Relaxed surfaces of C5Si4N15Zr16 (P3m1)

Miller indices refer to the conventional cell with roughly a = 3.2 Å, c = 53.2 Å. A slab's termination, or an adsorbate's site, needn't be the most stable one. Unless it was free, the lattice is the bulk crystal's, which may come from another functional.

A (10-10) slab (20 C, 60 N, 16 Si and 64 Zr atoms), relaxed in r2SCAN with the first 80 atoms held:
160
Lattice="3.2003 0 0 0 53.3758 0 0 0 28.8579" pbc="T T F"
C 0 0.003 12.119
Si 0 3.141 12.119
C 0 5.02 12.119
Zr 0 11.052 12.119
Zr 0 16.452 12.119
Zr 0 21.86 12.119
Zr 0 27.271 12.119
Zr 0 32.685 12.119
Zr 0 38.103 12.119
Zr 0 43.525 12.119
Zr 0 48.964 12.119
Si 1.6 0.646 13.043
C 1.6 2.53 13.043
Si 1.6 8.135 13.043
N 1.6 9.869 13.043
Zr 1.6 13.732 13.043
N 1.6 17.725 13.043
N 1.6 20.576 13.043
Zr 1.6 24.561 13.043
N 1.6 28.549 13.043
N 1.6 31.398 13.043
Zr 1.6 35.382 13.043
N 1.6 39.371 13.043
N 1.6 42.212 13.043
Zr 1.6 46.2 13.043
C 1.6 50.308 13.043
Si 0 5.641 13.967
C 0 7.523 13.967
N 0 12.32 13.967
N 0 15.17 13.967
Zr 0 19.149 13.967
N 0 23.138 13.967
N 0 25.986 13.967
Zr 0 29.972 13.967
N 0 33.96 13.967
N 0 36.807 13.967
Zr 0 40.79 13.967
N 0 44.782 13.967
N 0 47.591 13.967
Zr 0 51.616 13.967
C 1.6 0.003 14.891
Si 1.6 3.141 14.891
C 1.6 5.02 14.891
Zr 1.6 11.052 14.891
Zr 1.6 16.452 14.891
Zr 1.6 21.86 14.891
Zr 1.6 27.271 14.891
Zr 1.6 32.685 14.891
Zr 1.6 38.103 14.891
Zr 1.6 43.525 14.891
Zr 1.6 48.964 14.891
Si 0 0.646 15.815
C 0 2.53 15.815
Si 0 8.135 15.815
N 0 9.869 15.815
Zr 0 13.732 15.815
N 0 17.725 15.815
N 0 20.576 15.815
Zr 0 24.561 15.815
N 0 28.549 15.815
N 0 31.398 15.815
Zr 0 35.382 15.815
N 0 39.371 15.815
N 0 42.212 15.815
Zr 0 46.2 15.815
C 0 50.308 15.815
Si 1.6 5.641 16.739
C 1.6 7.523 16.739
N 1.6 12.32 16.739
N 1.6 15.17 16.739
Zr 1.6 19.149 16.739
N 1.6 23.138 16.739
N 1.6 25.986 16.739
Zr 1.6 29.972 16.739
N 1.6 33.96 16.739
N 1.6 36.807 16.739
Zr 1.6 40.79 16.739
N 1.6 44.782 16.739
N 1.6 47.591 16.739
Zr 1.6 51.616 16.739
Zr 1.6 13.84 7.655
Zr 1.6 24.57 7.69
Zr 1.6 35.387 7.692
Zr 1.6 46.248 7.696
N 0 12.421 8.322
N 0 15.255 8.38
N 0 23.14 8.38
N 0 25.999 8.383
N 0 33.958 8.381
N 0 36.818 8.384
N 0 44.793 8.365
N 0 47.64 8.365
Zr 1.6 11.232 9.3
Zr 1.6 16.426 9.393
Zr 1.6 21.946 9.382
Zr 1.6 27.195 9.385
Zr 1.6 32.761 9.383
Zr 1.6 38.016 9.387
Zr 1.6 43.606 9.384
Zr 1.6 48.954 9.372
N 0 9.881 10.006
N 0 17.738 10.25
N 0 20.623 10.24
N 0 28.523 10.239
N 0 31.432 10.241
N 0 39.35 10.231
N 0 42.265 10.239
C 0 50.357 10.201
Zr 0 13.793 10.269
Zr 0 24.568 10.282
Zr 0 35.387 10.283
Zr 0 46.239 10.27
Si 0 8.363 10.736
N 1.6 12.344 11.135
Zr 1.6 19.17 11.104
Zr 1.6 29.976 11.097
Zr 1.6 40.798 11.092
N 1.6 44.788 11.149
N 1.6 47.66 11.131
Si 1.6 5.588 11.226
C 1.6 7.528 11.179
N 1.6 15.193 11.162
N 1.6 23.139 11.163
N 1.6 25.994 11.164
N 1.6 33.958 11.162
N 1.6 36.815 11.167
Zr 1.6 51.679 11.19
Si 0 3.156 17.606
C 0 5.01 17.552
Zr 0 16.505 17.601
Zr 0 21.793 17.602
Zr 0 27.329 17.601
Zr 0 32.617 17.6
Zr 0 38.15 17.602
Zr 0 43.44 17.594
Zr 0 48.985 17.619
Zr 0 10.934 17.676
C 0 53.307 17.653
C 1.6 2.52 18.443
Si 1.6 0.666 18.528
N 1.6 9.94 18.499
Si 1.6 8.199 18.6
N 1.6 17.713 18.608
N 1.6 20.591 18.61
N 1.6 28.534 18.611
N 1.6 31.412 18.61
N 1.6 39.353 18.614
N 1.6 42.232 18.607
C 1.6 50.253 18.7
C 0 7.515 19.217
Zr 0 19.151 19.303
Zr 0 29.972 19.303
Zr 0 40.792 19.301
Si 0 5.694 19.44
Zr 0 51.622 19.395
C 1.6 4.999 20.066
Si 1.6 3.2 20.328
C 1.6 53.276 20.339
Si 0 0.743 20.943
C 0 2.47 20.945

A (10-11) slab (20 C, 60 N, 16 Si and 64 Zr atoms), relaxed in r2SCAN with the first 80 atoms held:
160
Lattice="3.2003 0 0 1.6002 53.4477 0 0 0 28.9585" pbc="T T F"
N 3.2 41.963 11.745
N 1.6 25.712 11.826
Zr 3.2 10.749 11.974
Zr 1.6 29.692 12.033
Zr 3.2 45.947 11.952
N 1.6 33.675 12.239
C 3.2 50.048 12.165
Zr 3.2 16.142 12.254
Si 1.6 0.309 12.357
N 1.6 36.518 12.387
C 1.6 2.191 12.455
Zr 3.2 21.543 12.535
Zr 1.6 40.496 12.594
Si 1.6 7.789 12.745
N 1.6 9.52 12.835
Zr 3.2 26.947 12.815
N 1.6 44.482 12.801
N 1.6 47.288 12.946
Zr 1.6 13.378 13.036
Zr 3.2 32.354 13.096
N 1.6 17.366 13.243
Zr 1.6 51.307 13.155
N 1.6 20.213 13.391
Zr 3.2 37.764 13.377
Si 3.2 5.25 13.539
C 3.2 7.129 13.636
Zr 1.6 24.193 13.597
Zr 3.2 43.179 13.658
N 1.6 28.175 13.804
N 3.2 11.92 13.885
Zr 3.2 48.61 13.94
N 3.2 14.766 14.033
N 1.6 31.02 13.952
Zr 3.2 18.74 14.239
Zr 1.6 34.999 14.158
C 3.2 53.02 14.169
Si 1.6 2.705 14.332
C 1.6 4.583 14.429
N 3.2 22.723 14.446
N 1.6 38.983 14.365
N 1.6 41.82 14.513
N 3.2 25.568 14.594
Zr 1.6 10.605 14.742
Zr 1.6 45.803 14.719
Zr 3.2 29.548 14.8
C 1.6 49.905 14.932
Zr 1.6 15.998 15.022
N 3.2 33.531 15.007
Si 3.2 0.166 15.125
C 3.2 2.047 15.223
N 3.2 36.375 15.155
Zr 1.6 21.4 15.302
Zr 3.2 40.352 15.361
Si 3.2 7.645 15.513
N 3.2 9.376 15.603
Zr 1.6 26.803 15.583
N 3.2 44.338 15.568
N 3.2 47.144 15.714
Zr 3.2 13.235 15.804
Zr 1.6 32.21 15.864
Zr 3.2 51.163 15.923
N 3.2 17.223 16.011
Zr 1.6 37.62 16.145
N 3.2 20.069 16.158
Si 1.6 5.107 16.307
C 1.6 6.986 16.404
Zr 3.2 24.049 16.365
Zr 1.6 43.035 16.426
N 3.2 28.031 16.572
N 1.6 11.776 16.653
N 3.2 30.876 16.72
Zr 1.6 48.467 16.708
N 1.6 14.622 16.801
Zr 3.2 34.855 16.926
C 1.6 52.876 16.937
Zr 1.6 18.596 17.007
Si 3.2 2.562 17.1
N 3.2 38.839 17.133
C 3.2 4.439 17.197
N 1.6 22.58 17.214
Zr 1.6 13.759 7.661
N 3.2 12.309 8.254
Zr 1.6 24.494 8.263
N 3.2 15.136 8.46
Zr 1.6 35.274 8.835
N 3.2 23.026 8.872
N 3.2 25.884 9.034
Zr 1.6 11.072 9.171
Zr 1.6 46.092 9.399
Zr 1.6 16.256 9.53
N 3.2 33.807 9.45
N 3.2 36.67 9.599
N 3.2 9.688 9.819
Zr 1.6 21.775 9.805
N 3.2 44.598 9.991
Zr 1.6 27.019 10.105
N 3.2 47.449 10.142
Zr 3.2 13.579 10.269
Si 3.2 8.118 10.433
Zr 1.6 32.562 10.391
N 3.2 17.523 10.452
N 3.2 20.407 10.591
Si 1.6 5.322 10.665
Zr 1.6 37.813 10.664
Zr 3.2 24.346 10.849
C 1.6 7.291 10.873
N 3.2 28.29 11.039
Zr 1.6 43.359 10.962
N 1.6 12.085 11.06
N 1.6 14.933 11.232
N 3.2 31.199 11.192
Zr 1.6 48.706 11.225
Zr 1.6 18.909 11.379
Zr 3.2 35.142 11.418
N 1.6 22.869 11.647
N 3.2 39.084 11.595
C 3.2 4.74 11.665
C 1.6 53.139 11.811
Si 3.2 2.954 11.943
N 3.2 41.689 17.308
N 1.6 25.467 17.357
Zr 3.2 10.335 17.519
Zr 1.6 29.408 17.541
Zr 3.2 45.703 17.63
Zr 3.2 15.911 17.732
C 3.2 49.739 17.722
N 1.6 33.354 17.773
Si 1.6 0.043 17.869
C 1.6 1.893 17.892
N 1.6 36.266 17.913
Zr 3.2 21.192 18.006
Zr 1.6 40.21 18.108
Si 1.6 7.542 18.297
N 1.6 9.292 18.281
Zr 3.2 26.737 18.296
N 1.6 44.159 18.383
N 1.6 47.064 18.528
Zr 3.2 31.99 18.567
Zr 1.6 51.09 18.616
N 1.6 17.065 18.8
C 3.2 6.833 18.91
Zr 3.2 37.536 18.855
N 1.6 19.939 18.95
Si 3.2 5.002 19.081
Zr 3.2 42.787 19.149
N 1.6 27.879 19.36
N 1.6 30.742 19.507
Zr 3.2 48.444 19.483
Zr 3.2 18.465 19.568
C 3.2 52.619 19.603
C 1.6 4.242 19.652
Si 1.6 2.406 19.818
N 1.6 38.67 19.925
Zr 3.2 29.274 20.123
N 1.6 41.53 20.082
C 3.2 1.671 20.413
C 1.6 49.745 20.562
Si 1.6 53.35 20.624
Zr 3.2 40.06 20.691
Zr 3.2 51.117 21.301

A (01-11) slab (20 C, 60 N, 16 Si and 64 Zr atoms), relaxed in r2SCAN with the first 100 atoms held:
160
Lattice="3.2003 0 0 -1.6002 53.4477 0 0 0 30.6405" pbc="T T F"
N 1.6 23.346 11.825
Zr 1.6 19.362 12.032
Zr 0 38.339 11.972
N 1.6 15.389 12.239
Zr 0 32.929 12.253
C 1.6 50.575 12.262
N 1.6 12.543 12.386
Zr 0 27.522 12.534
Zr 1.6 46.474 12.475
C 1.6 7.752 12.635
Si 1.6 5.873 12.733
N 1.6 42.49 12.682
Zr 0 22.118 12.814
N 1.6 39.654 12.829
Zr 1.6 35.67 13.036
Zr 0 16.717 13.095
Zr 0 51.929 13.117
N 1.6 31.691 13.242
N 0 47.91 13.325
Zr 0 11.324 13.375
N 1.6 28.846 13.39
N 0 45.105 13.471
Zr 1.6 24.863 13.597
C 0 5.301 13.688
Zr 0 41.119 13.678
Si 0 3.424 13.785
N 1.6 20.884 13.803
C 0 0.291 13.948
N 0 37.141 13.884
N 1.6 18.037 13.951
N 0 34.298 14.032
Zr 1.6 14.049 14.158
Zr 0 30.315 14.239
Zr 1.6 49.329 14.177
Si 1.6 8.459 14.449
N 1.6 10.191 14.359
N 0 26.335 14.446
Zr 1.6 43.898 14.459
N 0 23.49 14.593
C 1.6 2.862 14.739
Zr 1.6 38.483 14.74
Si 1.6 0.98 14.837
Zr 0 19.506 14.8
N 0 15.533 15.006
Zr 1.6 33.072 15.021
C 0 50.719 15.03
N 0 12.687 15.154
Zr 0 46.617 15.243
Zr 1.6 27.666 15.302
C 0 7.896 15.403
N 0 42.634 15.449
Si 0 6.017 15.501
Zr 1.6 22.262 15.582
N 0 39.797 15.597
Zr 0 35.813 15.804
Zr 1.6 16.861 15.863
Zr 1.6 52.073 15.884
N 0 31.834 16.01
Zr 1.6 11.468 16.143
N 1.6 48.054 16.093
N 0 28.989 16.158
N 1.6 45.249 16.239
Zr 0 25.007 16.365
Zr 1.6 41.262 16.446
C 1.6 5.445 16.455
Si 1.6 3.568 16.553
N 0 21.027 16.571
C 1.6 0.434 16.716
N 0 18.181 16.719
N 1.6 37.285 16.652
N 1.6 34.441 16.8
Zr 0 14.193 16.926
Zr 0 49.473 16.944
Zr 1.6 30.459 17.007
N 0 10.335 17.127
Si 0 8.603 17.216
N 1.6 26.478 17.213
Zr 0 44.041 17.227
N 1.6 23.634 17.361
C 0 3.005 17.507
Zr 0 38.627 17.508
Si 0 1.124 17.605
Zr 1.6 19.65 17.568
N 1.6 15.676 17.774
Zr 0 33.216 17.789
C 1.6 50.863 17.797
N 1.6 12.83 17.922
Zr 1.6 46.761 18.01
Zr 0 27.81 18.069
C 1.6 8.04 18.171
N 1.6 42.778 18.217
Si 1.6 6.161 18.268
Zr 0 22.406 18.35
N 1.6 39.941 18.365
Zr 0 17.004 18.63
Zr 0 52.217 18.652
N 1.6 31.978 18.778
Zr 0 11.612 18.91
N 1.6 29.133 18.926
N 0 48.198 18.861
Zr 1.6 35.394 7.689
Zr 1.6 24.572 8.263
N 0 36.855 8.306
N 0 44.945 8.27
N 0 34.001 8.453
Zr 1.6 13.871 8.796
N 0 26.039 8.876
Zr 1.6 43.789 8.918
N 0 23.181 9.032
Zr 1.6 38.106 9.246
N 0 15.324 9.45
N 0 12.491 9.529
Zr 1.6 32.859 9.517
Zr 1.6 27.294 9.808
Zr 0 46.373 9.811
N 0 42.4 9.914
N 0 39.483 10.017
Zr 1.6 22.046 10.103
Zr 0 35.527 10.277
Zr 1.6 16.545 10.401
N 0 31.578 10.441
N 1.6 47.793 10.461
Zr 1.6 11.359 10.57
N 0 28.669 10.586
N 1.6 44.965 10.685
Zr 0 24.718 10.849
Zr 1.6 40.976 10.796
N 0 20.78 11.04
N 1.6 37.005 11.085
N 0 17.894 11.194
N 1.6 34.149 11.229
N 0 10.042 11.331
Zr 0 13.956 11.408
Zr 1.6 30.165 11.369
Zr 0 49.109 11.473
N 1.6 26.194 11.648
Zr 0 43.711 11.705
Si 0 8.572 12.152
Zr 0 41.398 18.985
C 0 5.578 19.111
Si 0 3.73 19.261
N 1.6 21.209 19.38
C 0 0.51 19.478
N 1.6 18.298 19.533
Zr 0 30.593 19.551
Zr 1.6 49.639 19.669
N 1.6 10.604 19.776
Si 1.6 8.873 19.978
C 1.6 3.142 20.128
Zr 0 19.79 20.126
Si 1.6 1.294 20.309
C 0 8.198 20.621
C 0 50.971 20.685
Si 0 6.384 20.947
Zr 1.6 52.369 21.313
C 1.6 5.723 21.613
Si 1.6 3.935 21.969
C 1.6 0.632 22.158
C 0 3.236 22.624
Si 0 1.51 22.715

A (01-12) slab (20 C, 60 N, 16 Si and 64 Zr atoms), relaxed in r2SCAN with the first 90 atoms held:
160
Lattice="3.2003 0 0 0 53.6629 0 0 0 29.6672" pbc="T T F"
N 0 20.848 11.838
Zr 1.6 30.289 11.787
Zr 1.6 11.279 11.903
Zr 0 38.472 11.866
Zr 1.6 46.621 11.948
N 0 18.012 12.133
N 1.6 26.325 12.198
Zr 0 52.103 12.308
Zr 0 33.083 12.425
N 1.6 42.654 12.36
C 1.6 5.28 12.526
Zr 0 14.04 12.545
N 1.6 23.491 12.492
Si 1.6 3.41 12.72
N 1.6 39.829 12.653
N 0 48.1 12.723
N 0 10.198 12.944
Zr 1.6 19.523 12.905
C 1.6 0.289 13.044
Zr 0 27.698 12.984
N 0 45.306 13.014
Si 0 8.473 13.123
Zr 1.6 35.861 13.066
N 1.6 15.566 13.316
Zr 0 41.336 13.426
Zr 0 22.316 13.543
N 1.6 31.898 13.477
Zr 1.6 49.561 13.5
N 1.6 12.731 13.61
C 0 2.898 13.702
N 1.6 29.064 13.771
N 0 37.374 13.837
Si 0 1.024 13.897
C 1.6 7.96 14.105
Zr 0 16.936 14.102
N 0 34.542 14.131
Zr 1.6 44.151 14.062
Zr 1.6 25.098 14.183
Si 1.6 6.088 14.3
C 0 50.993 14.281
Zr 0 30.575 14.543
N 1.6 21.134 14.595
Zr 1.6 38.758 14.622
Zr 0 11.565 14.66
Zr 0 46.908 14.705
N 1.6 18.299 14.889
N 0 26.611 14.955
N 0 42.94 15.117
Zr 1.6 52.389 15.064
N 0 23.778 15.249
Zr 1.6 33.369 15.182
C 0 5.566 15.283
Zr 1.6 14.327 15.302
N 0 40.115 15.41
Si 0 3.697 15.477
N 1.6 48.386 15.48
N 1.6 10.484 15.701
Zr 0 19.81 15.661
Zr 1.6 27.984 15.741
C 0 0.576 15.801
Zr 0 36.147 15.822
N 1.6 45.592 15.77
Si 1.6 8.759 15.88
N 0 15.852 16.072
N 0 32.184 16.234
Zr 1.6 41.622 16.183
Zr 1.6 22.602 16.3
Zr 0 49.847 16.257
N 0 13.017 16.367
C 1.6 3.184 16.459
N 0 29.35 16.528
N 1.6 37.66 16.594
Si 1.6 1.31 16.654
Zr 0 44.437 16.819
C 0 8.246 16.862
Zr 1.6 17.222 16.859
Zr 0 25.384 16.94
N 1.6 34.828 16.888
C 1.6 51.279 17.037
Si 0 6.375 17.057
Zr 1.6 30.861 17.3
Zr 1.6 11.851 17.417
N 0 21.42 17.352
Zr 0 39.044 17.379
Zr 1.6 47.194 17.462
N 0 18.585 17.646
N 1.6 26.897 17.712
Zr 0 52.676 17.821
Zr 0 33.656 17.939
N 1.6 43.227 17.874
Zr 1.6 35.293 7.748
N 0 44.867 7.826
N 0 36.787 8.284
N 1.6 12.425 8.36
Zr 1.6 43.746 8.534
N 0 33.94 8.586
Zr 1.6 24.537 8.887
Zr 0 11.292 9.041
Zr 1.6 38.089 9.155
Zr 0 46.372 9.288
N 0 26.037 9.42
N 0 42.415 9.602
N 0 23.182 9.725
Zr 1.6 32.855 9.711
N 1.6 9.925 9.931
Zr 1.6 13.84 9.876
N 0 39.506 9.853
N 1.6 47.817 9.859
N 1.6 45.015 10.236
Zr 1.6 27.334 10.295
Zr 0 35.568 10.321
N 0 15.346 10.492
Zr 1.6 41.04 10.555
N 0 31.642 10.722
Si 1.6 8.463 10.751
N 0 12.504 10.807
Zr 1.6 22.087 10.848
Zr 0 49.198 10.795
N 0 28.741 11.02
N 1.6 37.09 11.05
C 0 7.692 11.331
N 1.6 34.245 11.343
Zr 0 43.821 11.321
Zr 1.6 16.599 11.417
Zr 0 24.809 11.455
C 1.6 50.685 11.45
Si 0 5.761 11.581
C 1.6 5.831 17.928
Zr 0 14.779 17.991
N 1.6 24.026 17.998
Si 1.6 3.992 18.175
N 1.6 40.366 18.231
N 0 10.862 18.31
N 0 48.57 18.262
Zr 1.6 20.103 18.396
Zr 0 28.329 18.43
C 1.6 0.787 18.555
Si 0 9.164 18.616
Zr 0 41.88 18.721
N 1.6 16.123 18.912
Zr 0 22.801 19.005
N 1.6 32.516 19.028
Zr 1.6 50.129 18.972
C 0 3.447 19.071
Si 0 1.61 19.348
C 1.6 8.507 19.293
N 1.6 29.635 19.314
Zr 0 17.542 19.55
Si 1.6 6.716 19.727
Zr 0 31.144 19.848
C 0 51.505 19.912
N 1.6 21.724 20.148
C 0 6.092 20.428
N 1.6 18.885 20.421
Zr 1.6 52.938 20.466
Si 0 4.325 20.873
Zr 0 20.377 20.958
C 0 1.033 21.224
C 1.6 3.656 21.559
Si 1.6 1.937 21.737

A (10-12) slab (20 C, 60 N, 16 Si and 64 Zr atoms), relaxed in r2SCAN with the first 94 atoms held:
160
Lattice="3.2003 0 0 0 53.6629 0 0 0 29.7917" pbc="T T F"
Zr 1.6 29.335 11.786
N 0 38.779 11.838
Zr 1.6 12.991 11.946
Zr 0 21.171 11.867
Zr 1.6 48.415 11.91
Si 0 4.848 12.029
N 0 41.604 12.131
C 0 6.719 12.224
N 1.6 33.301 12.198
N 1.6 16.963 12.359
Zr 0 26.553 12.426
C 1.6 52.807 12.366
N 1.6 36.133 12.492
Zr 0 45.572 12.543
Si 1.6 2.265 12.69
N 0 11.491 12.719
N 1.6 19.798 12.653
C 1.6 4.135 12.884
Zr 1.6 40.095 12.903
N 0 14.325 13.014
Zr 0 31.938 12.985
C 0 49.657 12.967
Zr 1.6 23.762 13.065
N 1.6 44.065 13.316
Zr 0 18.283 13.425
Si 0 53.351 13.351
C 0 1.562 13.546
Zr 1.6 10.134 13.507
N 1.6 27.728 13.477
Zr 0 37.326 13.545
N 1.6 46.859 13.606
N 0 22.251 13.837
N 1.6 30.562 13.771
Zr 1.6 50.862 14.021
Si 0 7.137 14.125
Zr 1.6 15.505 14.065
N 0 25.084 14.131
Zr 0 42.719 14.105
Zr 1.6 34.525 14.182
N 0 8.862 14.304
Zr 0 29.048 14.543
Zr 1.6 20.884 14.624
N 1.6 38.493 14.595
Zr 0 12.704 14.703
Zr 0 48.129 14.666
Si 1.6 4.561 14.786
N 1.6 41.318 14.888
C 1.6 6.433 14.98
N 0 33.015 14.954
N 0 16.676 15.115
C 0 52.521 15.123
Zr 1.6 26.267 15.182
N 0 35.847 15.249
Zr 1.6 45.285 15.3
Si 0 1.979 15.447
N 0 19.512 15.41
N 1.6 11.204 15.476
C 0 3.848 15.641
Zr 1.6 31.652 15.742
Zr 0 39.809 15.66
C 1.6 49.37 15.724
N 1.6 14.039 15.77
Zr 0 23.475 15.821
N 0 43.779 16.072
Si 1.6 53.065 16.108
Zr 1.6 17.997 16.181
N 0 27.442 16.233
C 1.6 1.275 16.302
Zr 0 9.847 16.264
Zr 1.6 37.04 16.301
N 0 46.573 16.363
N 0 30.275 16.528
N 1.6 21.964 16.593
Zr 0 15.218 16.822
Zr 0 50.576 16.778
Si 1.6 6.851 16.881
N 1.6 24.798 16.888
Zr 0 34.238 16.939
Zr 1.6 42.433 16.861
N 1.6 8.575 17.061
Zr 1.6 28.762 17.299
Zr 0 20.598 17.38
N 0 38.206 17.351
Zr 1.6 47.843 17.423
Si 0 4.275 17.543
Zr 1.6 12.418 17.46
N 0 41.032 17.645
C 0 6.147 17.737
N 1.6 32.729 17.711
N 1.6 16.39 17.872
Zr 0 25.98 17.939
C 1.6 52.235 17.879
N 1.6 35.561 18.005
Zr 0 44.999 18.057
Zr 1.6 24.337 7.747
N 0 14.824 7.807
N 0 22.842 8.282
Zr 1.6 15.934 8.537
N 0 25.688 8.586
Zr 1.6 35.086 8.887
Zr 0 13.322 9.247
Zr 1.6 21.542 9.154
N 0 33.588 9.42
N 0 17.232 9.596
Zr 1.6 26.773 9.71
N 0 36.443 9.725
N 1.6 11.818 9.809
N 0 20.129 9.861
Zr 1.6 45.856 10.003
N 1.6 14.61 10.237
Zr 0 24.059 10.321
Zr 1.6 32.291 10.294
N 0 44.33 10.515
Zr 1.6 18.599 10.565
Zr 0 10.595 10.736
N 0 27.986 10.719
Zr 1.6 37.535 10.847
N 0 47.181 10.797
N 1.6 22.543 11.048
N 0 30.886 11.023
N 1.6 9.177 11.29
Zr 0 15.824 11.32
N 1.6 25.385 11.344
Zr 1.6 43.041 11.422
Zr 0 34.816 11.454
Si 1.6 7.593 11.849
Si 1.6 1.699 18.158
N 0 10.981 18.25
N 1.6 19.266 18.221
C 1.6 3.557 18.29
Zr 0 31.297 18.429
Zr 1.6 39.517 18.389
C 0 49.051 18.495
Zr 0 17.755 18.724
N 1.6 43.434 18.831
Si 0 52.806 18.836
C 0 0.997 18.937
Zr 1.6 9.456 19.021
N 1.6 27.113 19.03
Zr 0 36.802 18.999
N 1.6 46.336 19.098
N 1.6 29.993 19.312
Zr 0 42.042 19.546
Zr 1.6 50.353 19.452
Si 0 6.62 19.658
N 0 8.365 19.728
Zr 0 28.484 19.849
N 1.6 37.888 20.123
Si 1.6 4.023 20.232
C 1.6 5.863 20.207
Zr 0 47.644 20.162
N 1.6 40.741 20.423
C 0 51.837 20.515
C 0 3.239 20.772
Si 0 1.396 20.886
Zr 0 39.241 20.957
C 1.6 48.888 21.315
C 1.6 0.627 21.443
Si 1.6 52.511 21.569
Zr 0 50.23 22.122

A (10-13) slab (20 C, 60 N, 16 Si and 64 Zr atoms), relaxed in r2SCAN with the first 80 atoms held:
160
Lattice="3.2003 0 0 1.6002 54.0196 0 0 0 28.8254" pbc="T T F"
C 3.2 6.296 11.8
Zr 1.6 12.573 11.843
N 3.2 30.455 11.823
N 1.6 24.966 11.903
Zr 1.6 37.222 11.943
Si 1.6 1.824 12.038
C 1.6 49.566 11.996
N 3.2 43.964 12.058
Zr 3.2 20.746 12.181
C 1.6 3.681 12.328
Zr 3.2 34.392 12.437
N 3.2 11.036 12.538
N 1.6 16.519 12.458
Zr 1.6 28.904 12.517
N 3.2 46.74 12.49
Si 1.6 53.236 12.567
Zr 1.6 42.58 12.777
C 3.2 1.077 12.857
N 1.6 19.335 12.896
N 3.2 13.851 12.977
Zr 3.2 26.093 13.014
N 1.6 32.844 13.131
N 3.2 38.333 13.051
Zr 3.2 50.716 13.11
Zr 1.6 9.64 13.256
Zr 1.6 23.273 13.51
N 3.2 41.14 13.488
Zr 3.2 17.783 13.59
N 1.6 35.658 13.569
Zr 1.6 47.954 13.614
Si 3.2 6.616 13.72
Zr 3.2 31.443 13.847
N 3.2 8.329 13.987
Zr 1.6 14.976 14.087
N 1.6 27.213 14.124
Zr 3.2 45.081 14.102
Si 1.6 4.01 14.249
N 3.2 21.725 14.204
Zr 1.6 39.593 14.182
C 1.6 52.316 14.294
C 1.6 5.869 14.539
Zr 3.2 12.146 14.582
N 3.2 24.539 14.642
N 1.6 30.028 14.562
Zr 3.2 36.796 14.681
C 3.2 49.139 14.734
Si 3.2 1.397 14.777
N 1.6 43.537 14.796
Zr 1.6 20.32 14.92
C 3.2 3.254 15.066
N 3.2 16.092 15.196
Zr 1.6 33.965 15.175
N 1.6 46.313 15.229
N 1.6 10.609 15.277
Zr 3.2 28.477 15.255
Si 3.2 52.809 15.306
Zr 3.2 42.153 15.516
C 1.6 0.651 15.596
N 3.2 18.909 15.635
N 1.6 13.425 15.716
Zr 1.6 25.667 15.753
N 1.6 37.907 15.789
Zr 1.6 50.29 15.848
N 3.2 32.418 15.869
Zr 3.2 9.213 15.995
Zr 3.2 22.846 16.248
N 1.6 40.713 16.227
Zr 1.6 17.356 16.328
N 3.2 35.231 16.308
Zr 3.2 47.527 16.353
Si 1.6 6.189 16.459
Zr 1.6 31.016 16.586
N 1.6 7.903 16.725
Zr 3.2 14.549 16.826
Zr 1.6 44.654 16.841
N 1.6 21.298 16.942
N 3.2 26.786 16.862
Zr 3.2 39.167 16.921
Si 3.2 3.583 16.988
C 3.2 51.89 17.033
N 3.2 14.613 7.802
Zr 1.6 24.114 8.232
N 1.6 36.351 8.406
Zr 1.6 15.685 8.589
N 3.2 22.594 8.688
Zr 3.2 45.944 8.848
N 3.2 25.417 9.142
Zr 3.2 13.04 9.164
Zr 3.2 37.431 9.174
N 1.6 44.404 9.273
Zr 1.6 21.252 9.49
N 1.6 11.505 9.65
N 3.2 16.928 9.711
N 1.6 47.209 9.725
Zr 1.6 34.781 9.794
N 3.2 19.806 10.127
Zr 3.2 43.074 10.106
N 1.6 14.275 10.219
Zr 1.6 26.437 10.324
N 3.2 33.23 10.312
N 1.6 38.713 10.297
Zr 3.2 10.241 10.515
Zr 1.6 18.24 10.75
N 1.6 41.613 10.719
Zr 3.2 23.703 10.791
N 3.2 36.057 10.816
Zr 3.2 48.342 10.927
N 1.6 8.791 11.002
Zr 1.6 31.923 11.173
Zr 3.2 40.04 11.332
Si 1.6 7.168 11.435
Zr 3.2 15.432 11.361
N 1.6 22.153 11.433
N 3.2 27.601 11.379
Zr 1.6 45.524 11.386
Si 3.2 4.367 11.534
C 3.2 52.653 11.945
C 3.2 5.461 17.206
Zr 1.6 11.642 17.241
N 3.2 29.597 17.33
N 1.6 24.152 17.375
Si 1.6 0.98 17.471
Zr 1.6 36.366 17.499
N 3.2 43.053 17.525
C 1.6 48.679 17.487
Zr 3.2 19.828 17.59
C 1.6 2.833 17.698
N 1.6 15.694 17.936
Zr 3.2 33.419 17.857
N 3.2 10.217 18.013
Zr 1.6 28.049 17.977
N 3.2 45.937 17.955
Si 1.6 52.411 18.017
C 3.2 0.239 18.213
Zr 1.6 41.622 18.18
N 1.6 18.506 18.414
Zr 3.2 25.323 18.443
Zr 3.2 49.93 18.511
N 3.2 37.502 18.569
Zr 1.6 8.668 18.724
N 1.6 32.005 18.682
Zr 3.2 16.98 18.862
N 3.2 40.317 19.015
Zr 1.6 47.187 19.08
Si 3.2 5.807 19.177
Zr 3.2 30.543 19.266
N 3.2 7.541 19.364
Zr 1.6 38.797 19.476
N 1.6 26.341 19.637
C 1.6 51.357 19.646
Si 1.6 3.189 19.669
C 1.6 5.026 19.691
N 1.6 29.167 20.064
Si 3.2 0.537 20.181
C 3.2 2.38 20.166
C 3.2 48.375 20.296
Zr 3.2 27.645 20.525
Si 3.2 51.975 20.731
C 3.2 53.758 20.695
Zr 1.6 49.672 21.172
